Relaxed surfaces of BiAlTeO6 (P312)

Miller indices refer to the conventional cell with roughly a = 5.1 Å, c = 5.0 Å. A slab's termination, or an adsorbate's site, needn't be the most stable one. Unless it was free, the lattice is the bulk crystal's, which may come from another functional.

A (11-22) slab (6 Al, 6 Bi, 36 O and 6 Te atoms), relaxed in r2SCAN+rVV10:
54
Lattice="7.1146 0 0 0 8.7802 0 0 0 23.9629" pbc="T T F"
O 6.319 8.725 6.987
O 1.408 2.587 7.243
O 5.754 6.233 7.449
O 5.636 2.558 7.469
Te 0.037 1.48 7.701
O 1.478 6.163 7.672
Bi 3.478 0.009 7.76
Al 0.147 7.295 7.79
O 1.347 0.004 8.109
O 4.045 4.421 8.903
Bi 1.686 4.578 8.986
O 3.817 1.54 9.217
Al 5.222 2.935 9.245
Te 5.273 5.875 9.211
O 3.822 7.259 9.2
O 6.696 1.627 9.523
O 6.665 7.219 9.536
O 6.439 4.39 9.551
O 2.005 6.01 10.893
O 2.235 8.729 10.855
O 2.021 2.669 11.05
O 4.835 2.731 11.1
O 4.806 6.03 11.066
Al 3.432 7.298 11.102
Te 3.42 1.426 11.177
Bi 7.005 8.776 11.225
O 4.638 8.751 11.41
O 0.452 4.361 12.553
Bi 5.2 4.386 12.738
Te 1.67 5.816 12.786
O 0.284 1.64 12.897
Al 1.658 2.907 12.861
O 0.255 7.121 12.863
O 3.069 7.059 12.913
O 3.085 1.619 13.07
O 2.855 4.339 13.108
O 5.765 -0.001 14.412
O 5.539 2.829 14.426
O 5.509 6.018 14.44
O 1.273 5.931 14.746
Al 6.983 7.325 14.717
Te 6.931 1.485 14.752
O 1.268 2.868 14.763
Bi 3.404 0.188 14.977
O 1.045 0.031 15.059
O 3.742 4.394 15.854
Al 4.943 2.905 16.173
Bi 1.612 4.399 16.203
O 3.612 1.773 16.29
Te 5.052 5.87 16.262
O 6.45 1.843 16.514
O 6.568 6.948 16.494
O 3.682 6.977 16.72
O 5.885 4.335 16.976

A (11-22) slab (9 Al, 9 Bi, 54 O and 9 Te atoms), relaxed in r2SCAN+rVV10 with the first 27 atoms held:
81
Lattice="7.1146 0 0 0 8.7802 0 0 0 29.2982" pbc="T T F"
O 0.445 4.379 12.565
O 0.232 1.648 12.775
O 0.217 7.144 12.789
Al 1.642 2.927 12.871
Bi 5.199 4.39 12.871
Te 1.642 5.853 12.871
O 3.052 1.648 12.966
O 3.067 7.144 12.952
O 2.839 4.379 13.176
O 5.753 8.769 14.344
Bi 3.393 0 14.649
Te 6.95 1.463 14.649
O 5.526 2.754 14.568
O 5.54 6.038 14.554
Al 6.95 7.317 14.649
O 1.261 2.754 14.73
O 1.246 6.038 14.745
O 1.033 8.769 14.954
O 3.947 4.379 16.122
O 3.734 1.648 16.332
O 3.72 7.144 16.346
Al 5.145 2.927 16.428
Bi 1.587 4.39 16.428
Te 5.145 5.853 16.428
O 6.555 1.648 16.523
O 6.569 7.144 16.509
O 6.342 4.379 16.733
O 6.301 8.755 6.977
O 1.413 2.636 7.263
O 5.647 2.608 7.439
O 5.715 6.264 7.461
Te 0.034 1.517 7.674
O 1.474 6.203 7.663
Bi 3.461 8.741 7.746
Al 0.121 7.314 7.769
O 1.331 0.03 8.083
O 4.047 4.436 8.906
Bi 1.685 4.618 9.002
O 3.822 1.553 9.159
Al 5.233 2.96 9.227
Te 5.272 5.879 9.236
O 3.813 7.253 9.227
O 6.684 1.654 9.492
O 6.452 4.404 9.534
O 6.673 7.209 9.525
O 2.227 8.76 10.819
O 2.01 2.74 11.009
O 2.033 6.037 10.979
Te 3.402 1.48 11.096
O 4.821 2.775 11.074
O 4.814 6.034 11.108
Al 3.43 7.323 11.108
Bi 6.992 0.007 11.164
O 4.615 0.012 11.396
O 2.171 0.012 17.902
Bi 6.909 0.007 18.134
Te 3.385 1.48 18.203
O 1.965 2.775 18.224
O 1.972 6.034 18.191
Al 3.356 7.323 18.19
O 4.777 2.74 18.29
O 4.754 6.037 18.319
O 4.559 8.76 18.479
O 0.103 1.654 19.806
O 0.334 4.404 19.765
O 0.113 7.209 19.773
O 2.965 1.553 20.139
Al 1.553 2.96 20.072
Te 1.514 5.879 20.062
O 2.973 7.253 20.071
Bi 5.102 4.618 20.296
O 2.739 4.436 20.392
O 5.455 0.03 21.216
Al 6.666 7.314 21.529
Te 6.752 1.517 21.624
O 5.312 6.203 21.635
Bi 3.326 8.741 21.552
O 1.071 6.264 21.837
O 1.14 2.608 21.859
O 5.373 2.636 22.035
O 0.485 8.755 22.321
